Relaxed surfaces of CoC6N6H3 (P-31m)

Miller indices refer to the conventional cell with roughly a = 6.5 Å, c = 5.6 Å. A slab's termination, or an adsorbate's site, needn't be the most stable one. Unless it was free, the lattice is the bulk crystal's, which may come from another functional.

A (11-22) slab (36 C, 6 Co, 18 H and 36 N atoms), relaxed in r2SCAN+rVV10 with the first 62 atoms held:
96
Lattice="8.4779 0 0 0 10.9105 0 0 0 30.8835" pbc="T T F"
C 1.631 4.15 11.491
C 1.631 6.761 11.491
N 2.124 0 12.026
C 0.971 0 12.086
N 4.927 3.374 12.228
N 4.927 7.537 12.228
H 3.356 0 12.28
Co 7.595 0 12.28
N 1.785 3.374 12.331
N 1.785 7.537 12.331
N 4.588 0 12.533
C 5.741 0 12.474
C 5.081 4.15 13.069
C 5.081 6.761 13.069
H 2.186 2.728 13.334
H 2.186 8.183 13.334
C 7.769 1.305 13.599
C 7.769 9.605 13.599
N 8.261 5.455 14.134
C 7.109 5.455 14.194
N 2.587 2.082 14.336
N 2.587 8.829 14.336
N 7.923 2.082 14.439
H 1.016 5.455 14.388
Co 5.255 5.455 14.388
N 7.923 8.829 14.439
N 2.248 5.455 14.641
C 3.401 5.455 14.582
C 2.741 1.305 15.176
C 2.741 9.605 15.176
H 8.324 2.728 15.442
H 8.324 8.183 15.442
C 5.429 4.15 15.707
C 5.429 6.761 15.707
N 5.921 0 16.242
C 4.769 0 16.302
N 0.247 3.374 16.444
N 0.247 7.537 16.444
Co 2.915 0 16.496
H 7.154 0 16.496
N 5.583 3.374 16.547
N 5.583 7.537 16.547
C 1.061 0 16.69
N 8.386 0 16.749
C 0.401 4.15 17.284
C 0.401 6.761 17.284
H 5.983 2.728 17.55
H 5.983 8.183 17.55
C 3.089 1.305 17.815
C 3.089 9.605 17.815
C 2.428 5.455 18.41
N 3.581 5.455 18.35
N 6.384 2.082 18.552
Co 0.574 5.455 18.604
H 4.813 5.455 18.604
N 6.384 8.829 18.552
N 3.242 2.082 18.655
N 3.242 8.829 18.655
C 7.198 5.455 18.798
N 6.046 5.455 18.857
C 6.538 1.305 19.392
C 6.538 9.605 19.392
N 0.727 7.665 8.229
N 0.447 3.188 8.501
H 8.153 2.513 8.761
C 1.085 6.798 8.912
C 0.945 4.094 9.027
H 8.087 8.473 9.176
C 3.227 5.445 9.909
N 4.38 5.425 9.857
N 7.152 1.906 9.969
N 7.646 9.003 9.973
Co 1.377 5.456 10.183
H 5.706 5.527 10.185
N 6.85 5.549 10.438
C 8.002 5.522 10.434
C 7.365 1.251 10.903
C 7.555 9.664 10.911
H 4.973 2.722 11.466
H 3.196 8.177 19.417
C 0.615 4.208 19.973
C 0.805 6.707 19.98
C 0.168 0.066 20.449
N 1.319 0.094 20.445
Co 6.792 0.001 20.701
H 2.463 0.071 20.698
N 0.523 3.548 20.91
N 1.017 7.361 20.915
N 3.789 10.88 21.026
C 4.943 10.9 20.975
H 0.083 3.018 21.707
C 7.224 9.549 21.856
C 7.084 1.343 21.971
H 0.016 7.968 22.123
N 7.722 8.643 22.382
N 7.442 2.21 22.655

A (0001) slab (24 C, 4 Co, 12 H and 24 N atoms), relaxed in r2SCAN+rVV10 with the first 30 atoms held:
64
Lattice="6.2992 0 0 0 10.9105 0 0 0 25.3681" pbc="T T F"
C 1.507 0 10.944
C 5.545 1.305 10.944
C 2.396 4.15 10.944
C 4.657 5.455 10.944
C 2.396 6.761 10.944
C 5.545 9.605 10.944
N 2.404 0 11.671
N 5.097 2.082 11.671
N 1.948 3.374 11.671
N 5.553 5.455 11.671
N 1.948 7.537 11.671
N 5.097 8.829 11.671
H 3.15 0 12.684
H 1.575 2.728 12.684
H 4.724 2.728 12.684
H 0 5.455 12.684
H 1.575 8.183 12.684
H 4.724 8.183 12.684
N 3.896 0 13.697
N 1.202 2.082 13.697
N 4.351 3.374 13.697
N 0.746 5.455 13.697
N 4.351 7.537 13.697
N 1.202 8.829 13.697
C 4.792 0 14.424
C 0.754 1.305 14.424
C 3.903 4.15 14.424
C 1.642 5.455 14.424
C 3.903 6.761 14.424
C 0.754 9.605 14.424
H 5.723 3.362 7.72
H 2.934 0.948 7.913
N 0.846 5.791 7.935
H 0.878 7.533 7.902
N 1.342 1.959 7.967
N 4.874 3.714 8.137
N 3.81 0.516 8.233
N 0.844 8.537 8.201
N 4.164 7.921 8.335
C 0.805 1.245 8.71
C 1.705 5.569 8.685
C 4.747 0.202 8.823
C 4.134 4.345 8.76
C 0.58 9.48 8.801
C 3.843 6.95 8.881
Co 3.17 5.477 9.845
Co 6.283 10.905 9.836
Co 6.279 0.022 15.523
Co 3.166 5.45 15.532
C 5.606 1.494 16.487
C 4.702 5.658 16.545
C 2.569 4.025 16.567
C 5.314 9.8 16.608
C 1.444 0.113 16.683
C 2.345 6.701 16.658
N 5.285 2.465 17.033
N 5.638 5.972 17.135
N 2.306 3.082 17.167
N 4.575 9.169 17.231
N 2.304 0.336 17.433
N 1.807 7.415 17.401
H 2.272 2.077 17.466
H 0.216 6.403 17.455
H 3.726 8.818 17.648

A (10-11) slab (18 C, 3 Co, 9 H and 18 N atoms), relaxed in r2SCAN+rVV10 with the first 22 atoms held:
48
Lattice="6.3011 0 0 3.1506 7.8712 0 0 0 28.5822" pbc="T T F"
C 2.397 0.19 11.476
H 6.301 2.349 11.741
C 3.904 4.508 12.006
N 7.048 3.079 12.443
N 1.949 0.176 12.539
C 1.643 3.602 12.947
C 8.698 6.088 13.526
N 8.25 7.15 13.471
H 1.575 0.457 13.707
H 4.726 0.457 13.707
Co 3.151 4.393 13.707
N 4.352 1.636 13.942
C 3.904 2.697 13.888
C 4.658 5.183 14.467
N 1.202 0.738 14.875
N 5.554 5.707 14.971
C 2.397 4.278 15.408
H 6.301 6.437 15.673
C 0.754 0.725 15.938
N 7.048 7.167 16.375
N 1.949 4.264 16.471
C 7.944 7.69 16.879
N 4.786 0.213 7.225
H 3.088 7.467 7.625
C 4.119 0.319 8.168
N 3.988 7.313 8.163
C 4.876 7.554 8.854
N 2.04 3.035 9.505
C 2.509 1.985 9.579
Co 3.204 0.272 9.795
H 7.913 4.313 9.754
N 7.534 5.384 9.966
C 7.056 6.43 9.957
C 4.69 1.052 10.589
N 4.404 4.633 10.968
N 5.576 1.594 11.091
H 7.538 4.15 17.173
C 5.697 2.331 17.517
N 5.412 3.452 17.524
Co 6.303 0.585 17.661
H 4.789 4.724 17.783
C 3.841 6.758 17.838
N 4.31 5.714 17.945
C 1.506 1.155 18.566
N 2.404 1.413 19.241
C 5.399 0.538 19.296
H 3.309 1.245 19.778
N 4.725 0.637 20.236

A (11-22) slab (30 C, 5 Co, 15 H and 30 N atoms), relaxed in r2SCAN+rVV10 with the first 46 atoms held:
80
Lattice="8.4783 0 0 0 10.9139 0 0 0 28.7755" pbc="T T F"
C 1.627 4.151 11.491
C 1.627 6.763 11.491
N 2.118 0 12.027
C 0.967 0 12.086
N 4.922 3.376 12.228
N 4.922 7.538 12.228
H 3.351 0 12.28
Co 7.591 0 12.28
N 1.781 3.376 12.331
N 1.781 7.538 12.331
N 4.584 0 12.532
C 5.736 0 12.474
C 5.076 4.151 13.068
C 5.076 6.763 13.068
H 2.181 2.728 13.334
H 2.181 8.185 13.334
C 7.764 1.306 13.599
C 7.764 9.608 13.599
N 8.255 5.457 14.135
C 7.103 5.457 14.194
N 2.58 2.081 14.336
N 2.58 8.833 14.336
N 7.918 2.081 14.439
H 1.01 5.457 14.388
Co 5.249 5.457 14.388
N 7.918 8.833 14.439
N 2.243 5.457 14.64
C 3.395 5.457 14.582
C 2.734 1.306 15.176
C 2.734 9.608 15.176
H 8.317 2.728 15.442
H 8.317 8.185 15.442
C 5.422 4.151 15.707
C 5.422 6.763 15.707
N 5.914 0 16.243
C 4.762 0 16.302
N 0.239 3.376 16.444
N 0.239 7.538 16.444
Co 2.907 0 16.496
H 7.147 0 16.496
N 5.576 3.376 16.547
N 5.576 7.538 16.547
C 1.053 0 16.689
N 8.38 0 16.748
C 0.393 4.151 17.284
C 0.393 6.763 17.284
N 0.719 3.248 8.23
N 0.433 7.723 8.504
H 8.138 8.393 8.762
C 1.077 4.115 8.913
C 0.934 6.818 9.029
H 8.08 2.435 9.175
C 3.22 5.467 9.908
N 4.373 5.483 9.858
N 7.642 1.905 9.973
N 7.127 8.995 9.982
H 5.704 5.378 10.191
Co 1.37 5.456 10.184
N 6.844 5.355 10.445
C 7.996 5.387 10.439
C 7.55 1.245 10.911
C 7.352 9.657 10.908
H 4.988 8.177 11.455
H 5.51 8.177 17.32
C 2.948 1.245 17.864
C 3.146 9.657 17.867
C 2.502 5.387 18.336
N 3.654 5.355 18.331
H 4.794 5.378 18.584
Co 0.649 5.456 18.592
N 2.856 1.905 18.803
N 3.371 8.995 18.793
N 6.125 5.483 18.918
C 7.278 5.467 18.868
H 2.418 2.435 19.6
C 1.086 6.818 19.746
C 0.942 4.115 19.862
H 2.36 8.393 20.014
N 1.587 7.723 20.271
N 1.301 3.248 20.546
